Relaxed structures from a DFT study of Hf(OiPr)4 adsorbed on dried amorphous SiO2, with strained, exposed Si and 1.4 free OH per nm²

They can include metastable forms and reference structures, such as a clean host or a free molecule. Learned potentials proposed many of the starting structures, and made any amorphous part.

A slab (C12H44HfO120Si58), relaxed in r2SCAN+rVV10 with the first 68 atoms held:
235
Lattice="16.9037 0 0 -0.0083 17.1644 0 0 0 34" pbc="T T F"
H 10.616 1.342 5
H 2.16 9.924 5
H 2.668 0.668 5.221
H 15.612 7.37 5.189
H 7.798 8.538 5.236
H 11.116 9.251 5.221
H 7.156 15.953 5.189
H 16.245 17.12 5.236
O 8.445 7.943 5.618
O 16.893 16.526 5.618
O 2.127 1.013 5.933
O 10.575 9.595 5.933
O 16.772 5.327 6.092
O 8.316 13.909 6.092
H 2.018 3.974 6.212
H 10.465 12.556 6.212
Si 10.798 1.415 6.449
Si 15.903 6.655 6.436
Si 2.342 9.997 6.449
Si 7.447 15.237 6.436
O 12.301 2.023 6.744
Si 9.534 8.569 6.654
O 3.845 10.605 6.744
Si 1.078 17.151 6.654
H 5.013 0.811 6.884
H 13.46 9.393 6.884
Si 1.007 4.649 7.027
Si 9.455 13.231 7.027
O 9.667 2.399 7.086
O 14.518 6.223 7.147
O 2.218 8.501 7.092
O 1.211 10.981 7.086
O 6.062 14.805 7.147
O 10.665 17.083 7.092
O 10.306 7.273 7.21
O 1.85 15.855 7.21
O 16.693 7.598 7.481
O 8.237 16.18 7.481
O 14.925 2.126 7.704
O 6.469 10.708 7.704
O 0.374 0.865 7.784
O 1.732 5.891 7.81
O 8.822 9.447 7.784
O 10.179 14.474 7.81
O 10.386 4.781 7.875
O 1.93 13.363 7.875
Si 13.327 1.973 8
O 0.263 3.551 7.951
Si 1.32 7.47 7.968
Si 4.871 10.555 8
O 8.71 12.133 7.951
Si 9.767 16.052 7.968
Si 16.445 2.143 8.301
Si 9.608 3.451 8.312
Si 10.825 6.255 8.346
Si 7.989 10.725 8.301
Si 1.152 12.034 8.312
Si 2.369 14.837 8.346
O 13.062 0.506 8.647
O 4.606 9.089 8.647
O 8.096 3.811 8.835
O 16.543 12.393 8.835
O 12.956 3.131 9.101
O 4.5 11.713 9.101
O 10.351 2.717 9.562
O 1.894 11.3 9.562
O 10.039 6.651 9.685
O 1.583 15.233 9.685
Si 5.079 0.931 8.36
Si 13.599 9.469 8.359
O 6.22 2.047 8.519
O 14.791 10.526 8.538
Si 13.982 6.532 8.636
Si 5.529 15.152 8.635
O 12.408 6.191 8.654
O 3.958 14.782 8.653
O 14.132 8.085 9.007
O 5.639 16.715 8.994
O 3.727 1.323 9.205
O 12.264 9.873 9.214
O 1.324 7.845 9.534
Si 6.996 2.923 9.605
Si 15.488 11.475 9.618
O 9.74 16.407 9.55
O 14.939 5.719 9.652
O 6.535 14.394 9.661
O 16.432 1.971 9.911
O 8.111 10.459 9.867
Si 13.235 0.077 10.214
Si 4.793 8.783 10.264
O 14.301 12.333 10.315
O 5.872 3.807 10.378
O 8.765 12.909 10.54
O 14.637 16.516 10.489
O 7.921 1.974 10.563
Si 13.222 3.016 10.678
O 3.641 7.771 10.734
O 6.247 8.226 10.701
O 16.418 10.649 10.672
Si 4.816 11.706 10.674
Si 7.24 13.446 10.746
Si 3.251 1.392 10.776
O 0.158 4.35 10.761
Si 11.778 9.902 10.774
O 6.378 12.076 10.803
O 12.013 16.331 10.773
Si 9.489 2.291 10.91
O 1.96 2.375 10.931
Si 15.57 4.968 10.919
O 10.529 10.928 10.9
Si 8.97 11.322 10.919
O 13.185 1.46 11.045
Si 0.392 2.752 11.046
Si 2.052 8.001 10.97
Si 1.11 10.882 10.958
Si 10.424 16.582 11.005
O 14.653 3.632 11.132
O 4.568 10.169 11.082
Si 10.12 7.288 11.186
O 11.331 8.402 11.249
Si 1.623 15.922 11.16
O 2.812 17.048 11.245
O 0.225 16.694 11.438
O 10.16 0.948 11.523
O 1.736 9.507 11.509
O 4.502 2.013 11.642
O 12.203 3.804 11.64
O 8.76 8.091 11.559
O 12.996 10.525 11.69
O 4.128 12.812 11.651
Si 13.697 12.008 11.787
Si 15.563 16.508 11.832
Si 5.281 3.448 11.862
O 9.466 3.542 11.915
O 1.56 6.926 12.042
Si 7.198 8.016 12.008
O 1.277 12.094 12.008
O 9.856 15.574 12.141
O 15.486 5.886 12.243
O 7.206 14.085 12.206
O 10.345 6.067 12.25
O 8.281 11 12.324
O 1.818 14.742 12.264
O 12.604 13.063 12.362
O 15.439 15.002 12.433
O 16.703 2.371 12.531
O 6.973 6.478 12.481
O 4.247 4.428 12.624
O 15.01 12.242 12.744
O 15.042 0.529 12.808
O 6.645 3.682 12.752
Si 9.891 4.673 12.982
Si 1.532 13.327 13.021
Si 12.584 3.829 13.24
O 6.843 9.182 13.152
Si 6.926 10.841 13.243
H 13.651 7.971 13.297
H 15.299 8.637 13.321
O 5.314 11.301 13.311
Si 4.466 12.74 13.282
Si 15.197 2.1 13.414
Si 7.04 5.14 13.416
Si 15.423 13.697 13.393
O 13.564 2.536 13.534
Si 1.823 6.348 13.543
H 4.317 0.521 13.565
O 1.41 4.786 13.582
O 13.385 5.171 13.637
Si 14.994 5.353 13.706
Si 7.197 13.614 13.762
Si 9.849 15.274 13.755
O 11.101 4.027 13.891
O 8.584 4.982 13.909
O 3.41 6.471 13.941
C 14.398 8.477 13.915
O 2.932 12.964 13.863
O 0.103 13.505 13.87
Si 12.547 13.51 13.947
O 15.632 3.898 14.022
O 5.536 13.783 13.999
Si 4.305 5.138 14.12
O 11.266 14.508 14.092
H 10.259 0.256 14.241
H 13.993 9.452 14.192
O 7.447 12.064 14.266
O 14.086 14.004 14.344
O 8.51 14.453 14.285
O 2.083 1.773 14.48
Hf 0.763 3.177 14.534
O 5.873 5.412 14.505
H 0.005 16.485 14.469
C 4.319 0.835 14.606
O 1.043 7.235 14.646
O 9.783 16.659 14.589
H 4.769 1.827 14.684
H 0.114 6.979 14.78
O 15.909 1.725 14.892
O 15.379 6.426 14.852
O 12.299 12.227 14.915
H 11.388 11.951 15.038
H 2.47 17.018 15.024
H 4.934 0.132 15.172
H 14.632 0.152 15.229
C 2.913 0.852 15.175
C 14.698 7.686 15.17
O 3.799 4.196 15.335
H 12.714 6.877 15.423
C 16.634 16.637 15.513
C 15.567 0.525 15.655
H 2.931 4.326 15.733
H 15.435 8.226 15.772
H 16.273 15.691 15.92
C 13.471 7.4 16.008
H 0.625 16.923 16.064
O 0.929 3.812 16.324
H 13.046 8.343 16.359
C 2.93 1.171 16.663
H 3.428 2.127 16.833
H 13.727 6.793 16.878
C 15.348 0.95 17.089
H 1.918 1.236 17.069
H 3.471 0.396 17.209
H 14.539 1.677 17.162
H 16.048 5.622 17.175
H 1.64 6.201 17.201
H 16.26 1.397 17.492
H 15.528 3.981 17.577
C 0.76 4.289 17.648
H 15.092 0.082 17.699
C 16.236 4.77 17.83
H 2.795 5.009 17.835
C 1.774 5.387 17.917
H 0.953 3.443 18.322
H 16.064 5.073 18.865
H 1.644 5.785 18.925

The free adsorbate (C12H28HfO4), relaxed in r2SCAN+rVV10:
45
C12H28HfO4
Hf 0.159 -0.12 -0.089
C -1.452 3.087 -1.82
C -0.014 2.914 -1.357
C 0.324 3.828 -0.191
O 0.206 1.576 -0.989
H -1.635 4.111 -2.15
H -2.135 2.86 -0.997
H -1.67 2.41 -2.647
H 0.659 3.143 -2.195
H -0.34 3.616 0.651
H 0.205 4.878 -0.468
H 1.353 3.668 0.132
C 3.791 -1.206 1.168
C 2.862 -0.177 1.791
C 3.417 1.235 1.686
O 1.605 -0.237 1.17
H 3.356 -2.203 1.239
H 4.761 -1.211 1.668
H 3.946 -0.973 0.111
H 2.721 -0.424 2.853
H 2.724 1.949 2.132
H 3.557 1.501 0.635
H 4.378 1.317 2.197
C 1.418 -3.631 -1.425
C 0.318 -2.768 -2.024
C -1.054 -3.404 -1.871
O 0.325 -1.504 -1.415
H 1.225 -3.791 -0.361
H 2.385 -3.139 -1.528
H 1.466 -4.603 -1.919
H 0.524 -2.623 -3.094
H -1.278 -3.554 -0.811
H -1.822 -2.756 -2.295
H -1.097 -4.371 -2.375
C -3.812 -0.643 0.437
C -2.753 -0.315 1.476
C -2.996 1.032 2.137
O -1.485 -0.322 0.874
H -3.599 -1.604 -0.033
H -3.819 0.126 -0.34
H -4.804 -0.688 0.889
H -2.76 -1.096 2.25
H -2.211 1.246 2.863
H -3.959 1.047 2.651
H -2.993 1.821 1.381

A slab (H16O116Si58), relaxed in r2SCAN+rVV10 with the first 68 atoms held:
190
Lattice="16.9037 0 0 -0.0083 17.1644 0 0 0 27" pbc="T T F"
H 10.616 1.342 5
H 2.16 9.924 5
H 2.668 0.668 5.221
H 15.612 7.37 5.189
H 7.798 8.538 5.236
H 11.116 9.251 5.221
H 7.156 15.953 5.189
H 16.245 17.12 5.236
O 8.445 7.943 5.618
O 16.893 16.526 5.618
O 2.127 1.013 5.933
O 10.575 9.595 5.933
O 16.772 5.327 6.092
O 8.316 13.909 6.092
H 2.018 3.974 6.212
H 10.465 12.556 6.212
Si 10.798 1.415 6.449
Si 15.903 6.655 6.436
Si 2.342 9.997 6.449
Si 7.447 15.237 6.436
O 12.301 2.023 6.744
Si 9.534 8.569 6.654
O 3.845 10.605 6.744
Si 1.078 17.151 6.654
H 5.013 0.811 6.884
H 13.46 9.393 6.884
Si 1.007 4.649 7.027
Si 9.455 13.231 7.027
O 9.667 2.399 7.086
O 14.518 6.223 7.147
O 2.218 8.501 7.092
O 1.211 10.981 7.086
O 6.062 14.805 7.147
O 10.665 17.083 7.092
O 10.306 7.273 7.21
O 1.85 15.855 7.21
O 16.693 7.598 7.481
O 8.237 16.18 7.481
O 14.925 2.126 7.704
O 6.469 10.708 7.704
O 0.374 0.865 7.784
O 1.732 5.891 7.81
O 8.822 9.447 7.784
O 10.179 14.474 7.81
O 10.386 4.781 7.875
O 1.93 13.363 7.875
Si 13.327 1.973 8
O 0.263 3.551 7.951
Si 1.32 7.47 7.968
Si 4.871 10.555 8
O 8.71 12.133 7.951
Si 9.767 16.052 7.968
Si 16.445 2.143 8.301
Si 9.608 3.451 8.312
Si 10.825 6.255 8.346
Si 7.989 10.725 8.301
Si 1.152 12.034 8.312
Si 2.369 14.837 8.346
O 13.062 0.506 8.647
O 4.606 9.089 8.647
O 8.096 3.811 8.835
O 16.543 12.393 8.835
O 12.956 3.131 9.101
O 4.5 11.713 9.101
O 10.351 2.717 9.562
O 1.894 11.3 9.562
O 10.039 6.651 9.685
O 1.583 15.233 9.685
Si 5.153 0.89 8.354
Si 13.599 9.472 8.356
O 6.35 1.944 8.521
O 14.794 10.527 8.525
Si 13.98 6.535 8.633
Si 5.526 15.117 8.635
O 12.408 6.19 8.651
O 3.953 14.773 8.651
O 14.127 8.087 9.007
O 5.671 16.671 9.005
O 3.821 1.308 9.204
O 12.267 9.889 9.207
Si 7.026 2.901 9.605
O 14.955 5.727 9.638
O 1.294 7.808 9.553
Si 15.471 11.487 9.606
O 6.503 14.322 9.646
O 9.741 16.395 9.551
O 16.554 1.885 9.87
O 8.103 10.465 9.869
Si 13.181 0.195 10.275
O 5.829 3.764 10.278
Si 4.723 8.778 10.278
O 14.275 12.353 10.279
O 0.291 4.324 10.544
O 8.74 12.909 10.542
O 7.951 2.078 10.665
Si 13.24 3.12 10.682
O 6.171 8.217 10.728
O 16.394 10.667 10.669
Si 4.785 11.703 10.682
O 14.621 16.797 10.722
Si 3.333 1.352 10.763
Si 15.67 4.838 10.756
O 3.564 7.773 10.784
Si 11.776 9.936 10.765
Si 7.214 13.42 10.759
O 12.014 16.354 10.784
O 2.087 2.383 10.873
Si 0.524 2.742 10.921
O 14.811 3.457 10.878
O 10.532 10.967 10.879
Si 8.968 11.327 10.922
O 6.356 12.041 10.859
Si 9.543 2.312 10.956
Si 1.966 7.988 11.015
Si 1.085 10.896 10.954
Si 10.415 16.57 11.011
O 12.95 1.587 11.085
O 4.489 10.171 11.083
Si 10.079 7.341 11.162
O 11.293 8.447 11.231
Si 1.625 15.924 11.162
O 2.838 17.028 11.228
O 10.141 0.926 11.526
O 8.703 8.136 11.496
O 1.668 9.506 11.523
O 0.249 16.721 11.495
O 12.554 4.241 11.642
O 4.102 12.825 11.643
O 4.552 1.971 11.677
O 12.997 10.558 11.679
Si 5.242 3.462 11.766
Si 13.685 12.051 11.765
O 9.716 3.514 12.013
Si 7.163 8.056 12.011
O 1.256 12.098 12.012
Si 15.612 16.642 12.007
O 1.394 6.97 12.142
O 9.854 15.554 12.141
O 15.629 5.545 12.18
O 7.177 14.109 12.193
O 16.763 2.417 12.337
O 10.271 6.154 12.254
O 8.299 11.007 12.337
O 1.812 14.738 12.255
O 4.14 4.499 12.352
O 12.585 13.091 12.351
O 6.963 6.546 12.563
O 15.412 15.133 12.564
O 6.572 3.743 12.685
O 15.014 12.326 12.689
Si 9.963 4.753 13.024
Si 1.511 13.335 13.024
O 15.26 0.653 13.131
O 6.814 9.228 13.14
Si 15.366 2.31 13.213
Si 6.911 10.883 13.226
O 13.739 2.743 13.324
Si 12.893 4.181 13.276
O 5.29 11.323 13.312
Si 4.441 12.758 13.278
Si 6.951 5.164 13.42
Si 15.399 13.75 13.419
Si 15.615 5.091 13.74
Si 1.408 6.69 13.761
Si 7.163 13.656 13.755
Si 9.834 15.279 13.761
O 11.361 4.381 13.865
O 8.542 4.949 13.87
O 2.907 12.966 13.863
O 0.085 13.53 13.869
Si 12.517 13.499 13.949
Si 4.074 4.898 13.953
O 13.954 5.243 13.975
O 5.503 13.813 13.986
O 2.78 5.876 14.11
O 11.241 14.501 14.105
O 15.882 3.542 14.222
O 7.425 12.106 14.244
O 0.001 5.955 14.272
O 8.468 14.5 14.279
H 10.473 0.154 14.436
O 5.604 5.393 14.366
O 14.051 13.983 14.365
O 1.554 8.071 14.588
H 0.814 8.679 14.603
O 9.78 16.666 14.59
O 3.833 3.591 14.882
O 12.262 12.196 14.882
H 2.931 3.29 15.001
H 11.355 11.909 15.005
